Relaxed surfaces of TiSnPbO6 (P42nm)

Miller indices refer to the conventional cell with roughly a = 4.8 Å, c = 9.5 Å. A slab's termination, or an adsorbate's site, needn't be the most stable one. Unless it was free, the lattice is the bulk crystal's, which may come from another functional.

A (110) slab (48 O, 8 Pb, 8 Sn and 8 Ti atoms), relaxed in r2SCAN+rVV10:
72
Lattice="6.7279 0 0 0 9.5758 0 0 0 27.5806" pbc="T T F"
O 0 3.349 7.275
O 0 9.495 7.293
O 0 6.284 7.392
Ti 0 4.769 8.351
Pb 0 1.598 8.47
Sn 0 7.955 8.548
O 2.054 4.667 8.553
O 4.674 4.667 8.553
O 2.106 8.092 8.597
O 4.622 8.092 8.597
O 2.175 1.504 8.662
O 4.553 1.504 8.662
Pb 3.364 6.354 8.848
Sn 3.364 3.145 8.94
Ti 3.364 9.553 9.002
O 0 3.23 9.91
O 0 6.354 9.861
O 0 9.449 10.085
O 3.364 9.476 10.776
O 3.364 3.241 10.914
O 3.364 6.321 10.954
Sn 0 3.167 11.92
Pb 0 6.345 11.944
Ti 0 9.52 11.919
O 1.411 4.683 12.036
O 5.317 4.683 12.036
O 1.24 1.508 12.09
O 5.488 1.508 12.09
O 1.329 8.079 12.104
O 5.399 8.079 12.104
Ti 3.364 4.757 12.244
Sn 3.364 7.933 12.243
Pb 3.364 1.584 12.335
O 3.364 6.267 13.45
O 3.364 3.349 13.558
O 3.364 9.465 13.558
O 0 3.349 14.023
O 0 9.465 14.023
O 0 6.267 14.13
Pb 0 1.584 15.245
Ti 0 4.757 15.337
Sn 0 7.933 15.337
O 2.124 1.508 15.49
O 4.604 1.508 15.49
O 1.953 4.683 15.544
O 4.774 4.683 15.544
O 2.035 8.079 15.477
O 4.693 8.079 15.477
Pb 3.364 6.345 15.637
Sn 3.364 3.167 15.66
Ti 3.364 9.52 15.662
O 0 6.321 16.627
O 0 3.241 16.666
O 0 9.476 16.805
O 3.364 9.449 17.495
O 3.364 3.23 17.671
O 3.364 6.354 17.719
Sn 0 3.145 18.64
Ti 0 9.553 18.579
Pb 0 6.354 18.732
O 1.189 1.504 18.918
O 5.539 1.504 18.918
O 1.31 4.667 19.028
O 5.418 4.667 19.028
Sn 3.364 7.955 19.032
O 1.258 8.092 18.984
O 5.47 8.092 18.984
Pb 3.364 1.598 19.11
Ti 3.364 4.769 19.23
O 3.364 6.284 20.189
O 3.364 3.349 20.306
O 3.364 9.495 20.287

A (100) slab (36 O, 6 Pb, 6 Sn and 6 Ti atoms), relaxed in r2SCAN+rVV10:
54
Lattice="4.7574 0 0 0 9.5758 0 0 0 28.5653" pbc="T T F"
O 0.603 4.679 7.204
O 0.717 8.146 7.313
O 0.775 1.51 7.45
Ti 0.267 -0.001 8.316
Pb 0.016 6.371 8.273
Sn 0.056 3.156 8.39
O 3.742 1.548 9.09
O 3.709 8.032 9.118
O 3.629 4.664 9.217
O 1.405 9.476 9.767
O 1.401 3.292 9.871
O 1.466 6.285 9.868
Ti 2.384 4.761 10.695
Sn 2.437 7.929 10.691
Pb 2.474 1.572 10.752
O 3.378 3.323 11.632
O 3.314 6.283 11.555
O 3.451 9.447 11.654
O 0.934 1.51 12.222
O 1.044 4.696 12.156
O 1.007 8.07 12.167
Sn 0.047 3.172 13.096
Pb 0.047 6.345 13.094
Ti 0.064 9.519 13.086
O 3.916 1.505 13.923
O 3.862 8.069 14.002
O 3.807 4.687 14.086
O 1.429 9.475 14.479
O 1.484 3.282 14.564
O 1.538 6.293 14.642
Pb 2.426 1.557 15.471
Ti 2.443 4.731 15.479
Sn 2.426 7.959 15.47
O 3.312 6.298 16.343
O 3.385 3.282 16.398
O 3.423 9.483 16.41
O 1.072 4.659 16.911
O 0.999 8.111 16.933
O 0.936 1.495 17.01
Pb 0.095 6.36 17.813
Sn 0.058 3.141 17.874
Ti 0.005 9.549 17.87
O 3.845 1.497 18.697
O 3.78 8.079 18.694
O 3.784 4.688 18.798
O 1.25 9.452 19.349
O 1.33 3.244 19.448
O 1.364 6.336 19.475
Ti 2.646 4.787 20.25
Sn 2.434 7.944 20.175
Pb 2.395 1.583 20.292
O 3.154 6.298 21.115
O 3.095 3.359 21.253
O 2.981 9.467 21.362

A (110) slab (72 O, 12 Pb, 12 Sn and 12 Ti atoms), relaxed in r2SCAN+rVV10 with the first 36 atoms held:
108
Lattice="6.7279 0 0 0 9.5758 0 0 0 34.3085" pbc="T T F"
O 0 9.477 14.078
O 0 3.291 14.158
O 0 6.3 14.244
O 2.136 1.512 15.472
O 4.592 1.512 15.472
Pb 0 1.559 15.472
Sn 3.364 3.172 15.472
Ti 0 4.742 15.472
O 1.97 4.689 15.472
O 4.758 4.689 15.472
Pb 3.364 6.347 15.472
Sn 0 7.96 15.472
O 2.049 8.079 15.472
O 4.679 8.079 15.472
Ti 3.364 9.53 15.472
O 0 6.3 16.7
O 0 3.291 16.787
O 0 9.477 16.867
O 3.364 9.477 17.442
O 3.364 3.291 17.522
O 3.364 6.3 17.608
O 1.228 1.512 18.836
O 5.5 1.512 18.836
Pb 3.364 1.559 18.836
Sn 0 3.172 18.836
O 1.394 4.689 18.836
Ti 3.364 4.742 18.836
O 5.334 4.689 18.836
Pb 0 6.347 18.836
Sn 3.364 7.96 18.836
O 1.315 8.079 18.836
O 5.413 8.079 18.836
Ti 0 9.53 18.836
O 3.364 6.3 20.064
O 3.364 3.291 20.151
O 3.364 9.477 20.231
O 0 3.338 7.365
O 0 9.503 7.379
O 0 6.29 7.477
Ti 0 4.768 8.426
O 2.056 4.671 8.522
O 4.672 4.671 8.522
O 2.181 1.505 8.637
O 4.547 1.505 8.637
Pb 0 1.592 8.584
Sn 0 7.962 8.636
O 2.109 8.096 8.588
O 4.619 8.096 8.588
Pb 3.364 6.356 8.776
Sn 3.364 3.149 8.867
Ti 3.364 9.556 8.956
O 0 3.238 10.004
O 0 6.356 9.955
O 0 9.452 10.157
O 3.364 9.482 10.743
O 3.364 3.268 10.84
O 3.364 6.311 10.885
Sn 0 3.166 12.043
Ti 0 9.518 12.035
O 1.249 1.509 12.111
O 5.479 1.509 12.111
O 1.41 4.679 12.091
O 5.318 4.679 12.091
Ti 3.364 4.764 12.139
Pb 0 6.347 12.058
O 1.34 8.083 12.126
O 5.388 8.083 12.126
Pb 3.364 1.586 12.232
Sn 3.364 7.935 12.166
O 3.364 3.326 13.449
O 3.364 6.28 13.351
O 3.364 9.468 13.51
O 0 9.468 20.799
O 0 3.326 20.86
O 0 6.28 20.958
Pb 0 1.586 22.077
Sn 0 7.935 22.143
O 2.115 1.509 22.197
O 4.613 1.509 22.197
O 1.954 4.679 22.217
O 4.774 4.679 22.217
Ti 0 4.764 22.17
O 2.024 8.083 22.182
O 4.704 8.083 22.182
Sn 3.364 3.166 22.266
Pb 3.364 6.347 22.251
Ti 3.364 9.518 22.273
O 0 6.311 23.424
O 0 3.268 23.469
O 0 9.482 23.565
O 3.364 9.452 24.152
O 3.364 3.238 24.304
O 3.364 6.356 24.354
Sn 0 3.149 25.441
Ti 0 9.556 25.353
Pb 0 6.356 25.532
O 1.183 1.505 25.671
O 5.544 1.505 25.671
Pb 3.364 1.592 25.724
Sn 3.364 7.962 25.672
O 1.255 8.096 25.721
O 5.473 8.096 25.721
O 1.308 4.671 25.786
O 5.42 4.671 25.786
Ti 3.364 4.768 25.883
O 3.364 6.29 26.832
O 3.364 3.338 26.943
O 3.364 9.503 26.93
